Relaxed structures from a DFT study of an O vacancy in amorphous In-Ga-Zn oxide (In:Ga:Zn = 10:1:1)

They can include metastable forms and reference structures, such as a clean host or a free molecule. Learned potentials proposed many of the starting structures, and made any amorphous part.

A periodic cell (Ga6In60O104Zn6, charge +2), relaxed in HSE06:
176
Lattice="13.3122 0 0 0 13.3122 0 0 0 13.3122" pbc="T T T"
O 5.299 6.309 0.052
In 12.013 8.797 0.309
In 2.218 2.815 0.421
O 2.892 0.741 0.531
In 7.493 12.556 0.586
Zn 7.124 5.946 0.694
In 10.007 3.648 0.807
O 9.948 8.16 0.804
O 9.07 5.551 0.864
Zn 4.792 10.871 0.879
O 1.169 11.664 0.881
O 6.137 0.958 0.967
O 6.399 4.015 0.967
O 5.77 9.199 1.011
O 11.027 1.705 1.113
O 3.608 4.215 1.054
In 7.974 8.852 1.081
In 2.554 6.116 1.239
Zn 12.964 1.938 1.316
O 3.268 8.066 1.259
In 12.378 12.194 1.276
Ga 7.341 2.43 1.352
In 1.843 9.666 1.546
O 8.101 10.801 1.492
O 11.762 4.687 1.609
O 12.334 7.453 1.929
O 12.054 10.285 1.867
In 10.538 6.528 2.072
O 3.41 11.011 2.184
O 0.249 0.312 2.325
O 1.202 2.867 2.325
O 8.224 0.084 2.408
O 7.124 7.282 2.377
In 2.232 12.837 2.384
O 8.85 2.918 2.465
In 5.034 7.908 2.505
In 5.279 4.272 2.775
In 9.999 1.139 2.95
In 5.609 0.536 2.996
O 1.416 5.965 2.992
O 4.201 6.107 3.043
O 5.89 11.839 3.097
O 11.129 12.666 3.105
O 6.368 2.375 3.245
In 13.106 4.187 3.242
In 8.035 11.544 3.428
O 3.608 0.67 3.462
O 1.214 9.135 3.556
In 13.253 7.555 3.713
In 11.351 10.54 3.794
O 11.848 2.403 3.942
O 9.573 6.531 3.933
O 6.929 4.854 4.015
Ga 7.698 6.464 3.953
O 9.348 10.005 3.976
O 3.833 3.782 4.136
In 2.38 2.351 4.18
Ga 2.792 5.34 4.188
O 4.719 8.95 4.249
In 4.316 10.969 4.168
In 12.74 0.333 4.336
O 12.409 5.808 4.498
O 2.369 11.686 4.527
In 7.935 3.071 4.551
O 1.281 4.083 4.822
O 9.306 1.378 4.934
O 11.653 8.759 4.979
O 12.803 11.533 5.003
O 1.259 0.893 5.053
In 1.139 10.204 5.347
O 7.451 7.572 5.395
O 7.745 12.067 5.365
In 9.278 8.642 5.478
In 10.624 5.587 5.552
O 9.424 3.949 5.844
O 2.852 6.246 5.788
In 11.074 2.444 5.968
In 4.119 7.983 5.953
In 2.844 13.176 5.963
O 4.682 11.88 6.095
In 0.534 5.374 6.249
O 11.935 0.565 6.277
O 3.383 1.849 6.278
O 7.095 2.68 6.483
In 9.043 13.294 6.512
O 2.694 9.358 6.585
O 11.952 4.308 6.716
O 0.43 7.391 6.707
O 10.183 7.205 6.792
In 6.737 11.015 6.814
In 5.185 2.481 7.006
O 10.285 11.656 7.005
In 11.993 8.394 7.104
In 12.345 11.927 7.109
O 5.503 9.415 7.204
O 0.143 10.054 7.231
O 8.295 9.396 7.287
In 6.907 7.582 7.436
O 4.928 6.87 7.5
Zn 3.396 5.519 7.633
O 9.841 1.647 7.694
Zn 2.236 2.833 7.654
In 8.589 3.419 7.834
In 3.835 10.799 7.819
O 2.305 12.296 7.783
O 1.19 4.41 7.922
O 7.601 12.578 7.953
O 4.07 3.806 8.122
O 7.955 5.62 8.086
In 1.531 8.479 8.232
In 9.575 10.556 8.603
O 5.348 1.435 8.8
In 9.806 6.368 8.8
O 11.261 9.41 8.762
In 12.475 4.459 8.856
O 11.881 6.597 8.913
O 2.644 6.736 8.958
O 12.726 12.744 9.028
O 10.272 4.293 9.115
Ga 6.283 13.225 9.089
In 11.184 1.01 9.222
O 5.247 11.688 9.162
O 2.297 1.857 9.327
O 12.641 2.448 9.41
O 3.13 9.547 9.379
In 1.54 13.15 9.494
O 6.54 7.343 9.564
In 4.42 7.822 9.599
O 7.825 3.218 9.809
In 6.951 5.22 9.976
O 10.295 12.364 9.968
In 4.179 2.781 10.052
O 0.635 8.142 10.194
O 8.254 10.559 10.228
O 9.516 7.732 10.368
In 11.797 8.155 10.433
O 5.08 4.761 10.634
O 7.223 0.114 10.668
O 0.256 4.742 10.7
O 10.032 1.82 10.82
Ga 9.659 3.705 10.803
In 1.666 6.268 10.839
In 7.586 8.693 10.801
Ga 8.646 12.265 10.834
In 0.884 2.639 10.871
O 1.026 11.294 10.919
In 12.203 11.638 10.94
O 5.545 9.198 11.111
In 4.699 11.115 11.092
O 0.804 0.605 11.297
Zn 7.403 1.988 11.311
O 8.563 5.204 11.292
O 3.557 12.9 11.254
O 3.213 7.584 11.415
In 1.787 9.394 11.48
O 2.882 3.237 11.733
O 11.686 9.795 11.734
O 5.474 2.31 11.79
O 10.837 4.09 12.245
O 11.698 6.917 12.267
In 9.586 6.698 12.357
In 1.843 12.58 12.465
In 10.325 0.902 12.628
O 7.714 7.75 12.637
O 3.421 10.261 12.585
O 9.026 12.591 12.584
In 4.713 0.626 12.701
In 4.88 4.33 12.661
O 11.892 12.804 12.691
In 12.698 4.988 12.766
In 4.635 8.218 12.796
O 1.336 5.784 12.933
O 5.692 12.004 12.888
O 0.246 2.934 13.011
O 8.459 2.232 13.104
O 0.783 8.941 13.266

A periodic cell (Ga6In60O104Zn6, charge +2), relaxed in r2SCAN:
176
Lattice="13.3122 0 0 0 13.3122 0 0 0 13.3122" pbc="T T T"
In 12.027 8.823 0.273
O 2.907 0.7 0.446
In 2.223 2.765 0.4
Zn 7.128 5.872 0.711
In 9.98 3.66 0.822
O 9.945 8.19 0.757
Zn 4.755 10.854 0.771
In 7.444 12.576 0.787
O 9.064 5.574 0.86
O 5.76 9.205 0.949
O 1.185 11.693 0.854
O 6.399 3.994 0.992
In 7.963 8.854 1.041
O 6.108 0.927 1.142
O 3.627 4.15 1.061
O 3.331 8.06 1.147
O 11.044 1.713 1.161
In 2.628 6.087 1.19
Zn 12.951 1.988 1.348
In 12.439 12.257 1.278
Ga 7.295 2.405 1.45
In 1.889 9.672 1.46
O 11.754 4.713 1.583
O 8.003 10.767 1.629
O 12.154 10.313 1.825
O 12.372 7.48 1.88
In 10.555 6.574 2.057
O 3.48 10.99 2.175
O 1.16 2.917 2.301
In 2.312 12.808 2.291
O 0.351 0.361 2.444
O 7.105 7.303 2.353
O 8.874 2.918 2.523
In 5.025 7.933 2.499
O 8.276 0.011 2.604
In 5.283 4.294 2.822
O 1.419 5.955 2.914
In 10.004 1.134 3
O 4.155 6.113 3.007
O 11.202 12.686 3.096
O 3.436 0.889 3.244
In 13.071 4.288 3.215
O 6.413 2.464 3.284
O 5.894 11.964 3.336
In 5.502 0.666 3.479
O 1.491 9.15 3.479
In 0.107 7.606 3.608
In 8.004 11.465 3.574
In 11.465 10.564 3.758
O 9.569 6.441 3.866
O 11.875 2.4 3.959
Ga 7.724 6.579 3.97
O 9.519 9.915 3.951
In 2.313 2.421 4.097
O 6.922 4.968 4.052
Ga 2.758 5.352 4.177
In 4.319 10.889 4.185
In 12.75 0.385 4.332
O 3.841 3.811 4.254
O 4.772 8.89 4.295
O 12.43 5.926 4.486
In 7.983 3.193 4.568
O 2.436 11.838 4.583
O 1.21 4.106 4.777
O 12.32 8.978 4.888
O 9.335 1.292 5.014
O 12.895 11.675 4.994
In 1.12 10.212 5.282
O 7.445 7.721 5.406
O 4.943 0.934 5.546
In 10.624 5.737 5.545
O 7.915 11.324 5.629
In 8.936 9.152 5.744
O 9.511 3.993 5.822
O 2.615 6.282 5.75
O 1.907 1.53 5.943
In 11.112 2.485 6.009
In 4.072 7.875 5.96
In 3.202 13.212 6.034
In 0.521 5.435 6.246
O 4.747 11.481 6.212
O 12.222 0.7 6.308
O 7.208 2.787 6.502
In 9.005 13.197 6.529
O 2.636 9.289 6.55
O 11.939 4.397 6.724
O 10.166 7.481 6.685
In 5.257 2.471 6.84
O 5.063 6.356 6.943
O 0.32 7.385 6.886
In 11.992 8.594 6.994
O 10.359 11.628 7.033
In 12.44 12.019 7.123
In 6.563 10.857 7.232
O 0.199 10.169 7.262
In 6.821 7.321 7.403
Zn 1.907 2.719 7.512
Zn 3.409 5.403 7.553
O 5.269 9.037 7.632
O 9.901 1.601 7.69
O 8.125 9.359 7.69
O 3.834 3.556 7.808
O 2.36 12.371 7.775
In 8.664 3.412 7.851
O 1.165 4.452 7.944
In 3.652 10.724 7.857
O 7.603 12.623 7.958
O 8.001 5.607 8.07
In 1.491 8.428 8.241
O 5.296 1.433 8.707
In 9.81 6.442 8.718
In 9.628 10.624 8.75
O 11.293 9.437 8.783
In 12.467 4.499 8.87
O 2.822 6.753 8.863
O 11.838 6.58 8.951
O 5.34 11.633 9.043
O 10.251 4.305 9.13
O 12.692 12.789 9.077
Ga 6.284 13.291 9.077
In 11.145 1.026 9.298
O 2.202 1.872 9.264
O 12.6 2.473 9.441
In 4.446 7.984 9.546
O 2.973 9.598 9.456
In 1.522 13.166 9.488
O 6.45 7.219 9.567
O 7.812 3.184 9.804
In 4.102 2.708 9.939
In 6.909 5.143 9.984
O 10.241 12.379 10.056
O 0.664 8.046 10.202
O 8.206 10.593 10.309
O 9.495 7.731 10.353
In 11.827 8.136 10.424
O 4.976 4.656 10.494
O 7.17 0.126 10.693
O 0.288 4.751 10.699
In 7.578 8.658 10.7
Ga 9.643 3.731 10.822
In 1.778 6.22 10.802
O 9.951 1.825 10.873
In 0.859 2.627 10.882
O 1.027 11.297 10.858
In 12.226 11.665 10.97
Ga 8.582 12.273 10.959
O 5.542 9.247 11.064
In 4.796 11.206 11.064
O 3.699 13.007 11.14
O 0.847 0.583 11.34
Zn 7.445 1.994 11.355
O 8.488 5.168 11.351
O 3.261 7.624 11.391
In 1.82 9.393 11.421
O 2.891 3.203 11.706
O 11.674 9.804 11.707
O 5.517 2.313 11.778
O 10.831 4.107 12.248
In 9.558 6.704 12.339
O 11.692 6.922 12.263
In 1.997 12.499 12.392
O 3.346 10.5 12.533
In 4.867 4.233 12.601
O 7.655 7.766 12.587
In 10.275 0.901 12.694
In 12.715 5.017 12.749
In 4.77 8.114 12.737
O 8.953 12.597 12.708
O 11.865 12.834 12.706
In 4.801 0.648 12.76
O 1.391 5.771 12.897
O 5.747 12.006 12.89
O 0.231 2.936 13.012
O 8.446 2.213 13.189
O 0.806 8.943 13.199
O 5.333 6.199 13.28

A periodic cell (Ga6In60O104Zn6, charge +2), relaxed in HSE06:
176
Lattice="13.3122 0 0 0 13.3122 0 0 0 13.3122" pbc="T T T"
In 12.026 8.822 0.267
O 2.911 0.725 0.449
In 2.221 2.78 0.386
Zn 7.135 5.848 0.733
In 9.978 3.657 0.824
O 9.071 5.571 0.842
O 9.936 8.19 0.77
Zn 4.755 10.822 0.771
O 1.199 11.711 0.84
In 7.454 12.558 0.802
O 5.741 9.163 0.944
O 6.375 3.981 1.029
O 3.595 4.194 1.009
In 7.955 8.844 1.044
O 3.326 8.04 1.141
O 6.131 0.91 1.159
O 11.036 1.715 1.157
In 2.583 6.093 1.173
Zn 12.945 1.997 1.337
In 12.453 12.258 1.271
Ga 7.294 2.397 1.459
In 1.905 9.683 1.453
O 11.746 4.71 1.594
O 7.926 10.739 1.667
O 12.124 10.327 1.8
O 12.35 7.488 1.876
In 10.549 6.568 2.044
O 3.478 11.008 2.179
O 1.152 2.921 2.296
In 2.317 12.829 2.263
O 0.355 0.355 2.442
O 7.098 7.298 2.362
O 8.869 2.901 2.526
In 5.013 7.924 2.502
O 8.314 13.284 2.596
In 5.3 4.298 2.852
O 1.416 5.972 2.905
In 10.002 1.129 3.002
O 4.166 6.106 2.996
O 11.21 12.69 3.075
In 13.066 4.291 3.211
O 3.419 0.878 3.268
O 6.416 2.45 3.311
O 5.888 11.994 3.394
In 5.476 0.68 3.523
O 1.456 9.168 3.456
In 0.095 7.611 3.586
In 7.997 11.466 3.593
In 11.472 10.556 3.738
O 9.576 6.425 3.854
O 11.867 2.388 3.96
Ga 7.734 6.572 3.973
O 9.535 9.941 3.989
In 2.297 2.426 4.093
O 6.943 4.958 4.056
O 3.813 3.813 4.205
Ga 2.753 5.363 4.157
In 4.317 10.9 4.195
In 12.726 0.369 4.31
O 4.732 8.894 4.282
O 12.436 5.93 4.482
In 7.988 3.183 4.583
O 2.443 11.822 4.614
O 1.204 4.12 4.757
O 12.327 8.973 4.873
O 9.326 1.275 5.02
O 12.88 11.668 4.977
In 1.113 10.216 5.273
O 7.459 7.705 5.415
In 10.631 5.728 5.534
O 4.915 0.943 5.581
O 7.914 11.316 5.634
O 2.615 6.287 5.731
In 8.928 9.143 5.748
O 9.52 3.984 5.819
O 1.917 1.541 5.935
In 11.116 2.476 6.002
In 4.056 7.889 5.959
In 3.179 13.212 6.042
In 0.523 5.437 6.234
O 4.745 11.47 6.228
O 12.223 0.692 6.281
O 7.211 2.815 6.523
In 9.001 13.2 6.546
O 2.623 9.289 6.558
O 11.942 4.391 6.709
O 10.187 7.469 6.672
In 5.283 2.44 6.893
O 5.058 6.38 6.914
O 0.311 7.372 6.919
In 12.002 8.593 6.968
O 10.347 11.654 7.071
In 12.42 12.024 7.106
O 0.181 10.184 7.233
In 6.562 10.861 7.228
In 6.809 7.315 7.404
Zn 1.928 2.728 7.512
Zn 3.429 5.406 7.548
O 5.27 9.041 7.636
O 9.915 1.601 7.692
O 8.128 9.369 7.68
O 3.859 3.555 7.815
O 2.387 12.383 7.8
In 8.681 3.414 7.859
O 1.158 4.453 7.918
In 3.653 10.724 7.864
O 7.557 12.647 7.924
O 8.007 5.623 8.085
In 1.497 8.416 8.241
In 9.819 6.441 8.722
O 5.308 1.434 8.753
O 11.289 9.404 8.757
In 9.645 10.601 8.757
In 12.476 4.492 8.855
O 2.831 6.756 8.87
O 11.831 6.553 8.986
O 10.257 4.298 9.12
O 5.338 11.622 9.072
O 12.684 12.79 9.064
Ga 6.277 13.274 9.098
In 11.151 1.03 9.305
O 2.207 1.87 9.263
O 12.604 2.475 9.447
O 2.96 9.59 9.443
In 4.439 8 9.549
In 1.487 13.182 9.469
O 6.435 7.222 9.562
O 7.844 3.196 9.82
In 4.101 2.708 9.952
In 6.932 5.153 9.995
O 10.259 12.364 10.069
O 0.666 8.06 10.2
O 9.485 7.742 10.331
O 8.223 10.589 10.301
In 11.828 8.132 10.414
O 5.023 4.617 10.498
O 7.199 0.118 10.688
O 0.303 4.751 10.682
In 7.57 8.663 10.682
Ga 9.661 3.729 10.818
In 1.758 6.244 10.8
O 9.98 1.82 10.884
In 0.868 2.632 10.873
O 1.02 11.307 10.868
In 12.228 11.668 10.986
Ga 8.602 12.263 10.966
O 5.535 9.241 11.07
In 4.806 11.202 11.091
O 3.73 13 11.191
O 0.866 0.59 11.326
O 8.524 5.193 11.328
Zn 7.433 1.993 11.354
O 3.253 7.628 11.389
In 1.812 9.404 11.424
O 2.888 3.205 11.69
O 11.691 9.796 11.694
O 5.512 2.303 11.818
O 10.838 4.088 12.256
In 9.549 6.733 12.331
O 11.672 6.926 12.255
In 2.006 12.513 12.377
O 3.343 10.495 12.528
In 4.872 4.23 12.598
O 7.687 7.817 12.569
In 10.268 0.9 12.702
In 12.702 5.013 12.718
In 4.768 8.084 12.729
O 8.949 12.598 12.717
O 11.861 12.835 12.711
In 4.814 0.639 12.794
O 1.348 5.807 12.882
O 5.755 11.998 12.915
O 0.245 2.947 13.002
O 8.446 2.225 13.194
O 5.398 6.186 13.208
O 0.805 8.973 13.205

A periodic cell (Ga6In60O104Zn6, charge +2), relaxed in r2SCAN:
176
Lattice="13.3122 0 0 0 13.3122 0 0 0 13.3122" pbc="T T T"
O 5.059 6.199 0.051
In 11.959 8.887 0.296
In 2.135 2.708 0.473
Zn 7.098 5.911 0.491
O 3.037 0.703 0.704
O 9.926 8.108 0.676
O 11.079 1.824 0.847
In 10.099 3.732 0.758
O 6.416 4.069 0.93
O 9.073 5.563 0.915
Zn 4.768 10.894 0.86
In 7.958 8.794 1.001
O 5.78 9.246 0.997
In 7.438 12.393 1.038
O 3.633 4.041 1.101
In 2.823 6.09 1.07
O 6.343 0.9 1.166
O 3.317 8.155 1.185
O 1.05 12.139 1.205
In 12.272 12.251 1.163
Ga 7.354 2.499 1.367
O 11.87 4.832 1.512
In 1.952 9.792 1.507
O 11.597 10.454 1.672
O 8.269 10.631 1.719
In 10.658 6.566 2.033
O 3.507 11.064 2.24
O 7.072 7.236 2.269
O 12.191 7.911 2.285
O 1.292 2.585 2.36
O 8.935 2.914 2.426
In 5.018 7.969 2.538
O 1.429 5.719 2.645
In 2.491 12.9 2.624
In 5.299 4.294 2.752
In 10.128 1.267 2.941
O 4.183 6.114 2.936
O 11.536 13.092 2.862
O 8.398 13.196 2.872
In 13.18 4.005 3.1
O 6.085 11.824 3.124
O 6.466 2.52 3.188
O 1.17 9.279 3.347
In 6.077 0.537 3.615
In 11.645 9.885 3.638
In 0.394 7.36 3.663
In 8.205 11.214 3.708
O 3.973 0.595 3.778
O 9.64 6.377 3.809
Ga 7.822 6.468 3.757
O 11.887 2.439 3.993
Ga 2.735 5.329 4.046
In 2.559 2.353 4.142
O 3.933 3.886 4.248
O 6.904 4.935 4.182
O 1.448 0.554 4.285
O 4.652 8.877 4.328
O 9.69 9.819 4.319
In 4.562 10.927 4.266
In 12.752 0.356 4.42
O 12.518 5.714 4.417
O 2.513 11.48 4.633
In 7.931 3.025 4.658
O 1.338 4.003 4.77
O 12.674 11.531 4.933
O 9.467 1.436 4.994
O 2.159 6.714 5.138
O 12.536 8.664 5.072
O 7.357 7.297 5.346
In 0.988 10.14 5.306
O 7.239 10.434 5.354
In 10.715 5.697 5.487
O 6.761 1.023 5.627
O 9.476 4.03 5.861
In 8.64 8.842 5.862
In 2.913 13.098 5.864
In 11.142 2.522 6.034
In 3.873 7.923 5.993
O 3.269 1.784 6.217
In 0.608 5.402 6.204
O 4.708 11.747 6.268
O 12.301 0.759 6.412
In 6.542 5.633 6.35
In 8.715 0.207 6.54
O 6.895 3.533 6.581
O 2.47 9.327 6.629
O 4.609 6.148 6.682
O 10.118 7.377 6.665
In 5.3 2.193 6.843
O 12.003 4.413 6.792
O 10.148 11.983 7.011
In 11.944 8.473 7.139
In 12.251 11.999 7.083
O 0.272 7.204 7.228
O 0.045 10.184 7.329
In 6.439 10.623 7.271
Zn 2.319 2.785 7.604
O 4.945 9.123 7.633
O 9.795 1.735 7.717
O 8.129 9.393 7.824
O 2.159 12.458 7.758
In 8.636 3.545 7.894
O 1.475 4.479 7.854
In 3.528 10.854 7.852
O 7.579 12.395 7.91
Zn 3.372 5.302 7.984
O 4.188 3.562 8.104
O 7.829 5.602 8.09
In 1.41 8.546 8.327
In 9.445 10.831 8.639
O 5.416 1.293 8.726
In 9.589 6.607 8.663
O 11.117 9.575 8.769
In 12.349 4.682 8.901
O 11.643 6.737 8.978
O 2.832 6.902 8.95
O 5.262 11.575 9.122
O 12.598 12.871 9.101
Ga 6.327 13.107 9.09
O 10.156 4.474 9.16
In 11.13 1.15 9.28
O 2.245 1.831 9.321
O 12.607 2.631 9.454
O 2.862 9.802 9.536
In 4.439 8.199 9.556
In 1.397 13.216 9.576
O 7.772 3.232 9.811
O 6.262 7.22 9.795
In 4.231 2.567 10.037
In 6.775 5.216 10.009
O 10.135 12.473 10.12
O 0.559 8.237 10.277
In 11.682 8.275 10.433
O 8.201 10.542 10.387
O 9.434 7.701 10.453
O 4.915 4.603 10.595
O 0.325 4.959 10.584
O 7.214 0.091 10.689
In 7.51 8.623 10.687
In 1.006 2.889 10.753
Ga 9.527 3.835 10.833
In 1.77 6.466 10.828
O 10.05 1.985 10.885
In 12.069 11.701 10.885
O 0.937 11.555 10.986
Ga 8.525 12.165 11.09
O 5.51 9.387 11.162
In 4.69 11.293 11.152
Zn 7.365 2 11.26
O 3.678 13.133 11.285
O 8.299 5.169 11.454
O 3.196 7.893 11.455
In 1.744 9.589 11.47
O 0.84 0.861 11.598
O 11.571 9.916 11.737
O 5.511 2.25 11.835
O 2.913 3.131 11.792
O 10.77 4.455 12.16
In 9.595 6.609 12.346
O 11.768 7.073 12.312
In 4.798 4.181 12.632
O 7.508 7.654 12.624
In 1.992 12.645 12.595
O 11.806 13.032 12.599
In 9.93 0.929 12.658
In 12.762 5.182 12.708
In 4.806 8.149 12.75
O 3.184 10.726 12.683
O 8.881 12.503 12.845
In 4.88 0.631 12.936
Zn 12.683 1.509 12.858
O 0.248 3.183 12.854
O 1.442 5.928 12.851
O 8.39 2.366 13.048
O 5.784 11.992 12.968
O 0.692 9.329 13.281

A periodic cell (Ga6In60O104Zn6, charge +2), relaxed in HSE06:
176
Lattice="13.3122 0 0 0 13.3122 0 0 0 13.3122" pbc="T T T"
O 5.094 6.199 0.017
In 11.965 8.891 0.298
In 2.14 2.716 0.468
Zn 7.108 5.904 0.488
O 3.037 0.721 0.7
O 9.932 8.115 0.694
O 11.077 1.828 0.82
In 10.112 3.731 0.761
O 6.407 4.062 0.945
O 9.091 5.563 0.903
Zn 4.763 10.866 0.863
In 7.957 8.777 1.013
O 5.762 9.208 0.995
In 7.452 12.403 1.036
O 3.619 4.066 1.068
In 2.796 6.082 1.069
O 6.354 0.896 1.172
O 3.31 8.13 1.183
O 1.046 12.189 1.192
In 12.28 12.256 1.17
Ga 7.361 2.496 1.359
O 11.872 4.829 1.52
In 1.956 9.762 1.518
O 11.63 10.457 1.686
O 8.202 10.617 1.728
In 10.665 6.563 2.026
O 3.483 11.062 2.232
O 7.077 7.23 2.286
O 12.194 7.901 2.271
O 1.296 2.615 2.353
O 8.945 2.888 2.398
In 5.014 7.947 2.535
O 1.421 5.739 2.649
In 2.488 12.905 2.612
In 5.306 4.29 2.762
O 11.549 13.129 2.845
O 4.185 6.1 2.919
O 8.411 13.162 2.87
In 10.106 1.255 2.957
In 13.174 4.005 3.104
O 6.48 2.518 3.189
O 6.055 11.849 3.172
O 1.202 9.255 3.36
In 6.043 0.555 3.626
In 0.375 7.365 3.658
In 11.621 9.913 3.651
In 8.161 11.204 3.707
O 3.949 0.61 3.757
O 9.649 6.346 3.795
Ga 7.833 6.441 3.761
O 11.879 2.442 4.003
Ga 2.722 5.327 4.032
In 2.54 2.353 4.139
O 3.909 3.879 4.21
O 6.902 4.923 4.201
O 1.441 0.555 4.272
O 4.634 8.87 4.313
O 9.678 9.845 4.332
In 4.536 10.916 4.268
In 12.751 0.364 4.411
O 12.517 5.721 4.431
O 2.505 11.49 4.64
In 7.895 3.005 4.703
O 1.326 4.006 4.756
O 12.664 11.537 4.914
O 9.446 1.43 5.007
O 12.527 8.683 5.05
O 2.17 6.696 5.147
In 0.982 10.146 5.297
O 7.218 10.398 5.338
O 7.401 7.271 5.355
In 10.708 5.686 5.486
O 6.742 1.073 5.623
O 9.471 4.021 5.868
In 8.639 8.84 5.858
In 2.91 13.099 5.866
In 11.135 2.525 6.027
In 3.861 7.928 5.985
O 3.277 1.776 6.212
In 0.6 5.405 6.194
O 4.688 11.735 6.264
O 12.28 0.752 6.39
In 6.559 5.647 6.375
In 8.729 0.219 6.571
O 6.892 3.553 6.621
O 2.46 9.324 6.628
O 4.635 6.18 6.691
O 10.137 7.367 6.665
O 11.999 4.407 6.792
In 5.296 2.205 6.87
O 10.142 11.992 7.048
In 11.953 8.48 7.111
In 12.236 12.008 7.067
O 0.266 7.218 7.216
In 6.434 10.628 7.249
O 0.025 10.206 7.299
Zn 2.323 2.779 7.615
O 4.94 9.139 7.637
O 9.805 1.743 7.726
O 1.488 4.486 7.815
O 8.135 9.43 7.791
O 2.177 12.465 7.765
In 8.646 3.555 7.91
In 3.525 10.852 7.858
O 7.532 12.417 7.867
Zn 3.37 5.311 7.959
O 4.177 3.559 8.116
O 7.85 5.615 8.11
In 1.419 8.529 8.323
O 5.415 1.304 8.742
In 9.622 6.6 8.67
O 11.111 9.525 8.748
In 9.468 10.799 8.651
In 12.353 4.67 8.902
O 11.66 6.709 9.007
O 2.836 6.902 8.964
O 5.247 11.578 9.141
O 12.59 12.876 9.1
Ga 6.31 13.104 9.087
O 10.168 4.465 9.163
In 11.145 1.161 9.282
O 2.241 1.821 9.33
O 12.623 2.632 9.45
O 2.846 9.785 9.517
In 4.437 8.207 9.555
In 1.377 13.221 9.564
O 7.804 3.241 9.827
O 6.256 7.229 9.811
In 4.232 2.576 10.047
In 6.806 5.235 10.026
O 10.147 12.442 10.124
O 0.565 8.247 10.271
O 9.433 7.7 10.443
In 11.693 8.267 10.428
O 8.208 10.529 10.382
O 4.974 4.575 10.605
O 0.345 4.952 10.572
O 7.231 0.082 10.664
In 7.508 8.619 10.703
In 1.015 2.885 10.757
Ga 9.542 3.829 10.839
In 1.754 6.483 10.829
O 10.086 1.976 10.89
In 12.077 11.715 10.908
O 0.941 11.567 10.98
Ga 8.533 12.157 11.078
O 5.502 9.382 11.176
In 4.704 11.294 11.174
Zn 7.346 1.994 11.252
O 3.696 13.122 11.322
O 8.33 5.183 11.45
O 3.182 7.902 11.451
In 1.74 9.6 11.467
O 0.835 0.859 11.594
O 11.606 9.908 11.724
O 2.917 3.14 11.777
O 5.498 2.235 11.851
O 10.785 4.44 12.168
In 9.603 6.625 12.347
O 11.761 7.072 12.316
In 4.806 4.182 12.63
O 7.553 7.667 12.625
In 1.998 12.654 12.588
O 11.802 13.023 12.614
In 9.924 0.932 12.657
In 12.763 5.177 12.697
In 4.778 8.138 12.747
O 3.183 10.724 12.67
O 0.267 3.188 12.847
O 1.424 5.946 12.845
O 8.871 12.514 12.833
Zn 12.677 1.52 12.856
In 4.88 0.626 12.957
O 8.384 2.36 13.032
O 5.782 11.992 12.997
O 0.697 9.352 13.288
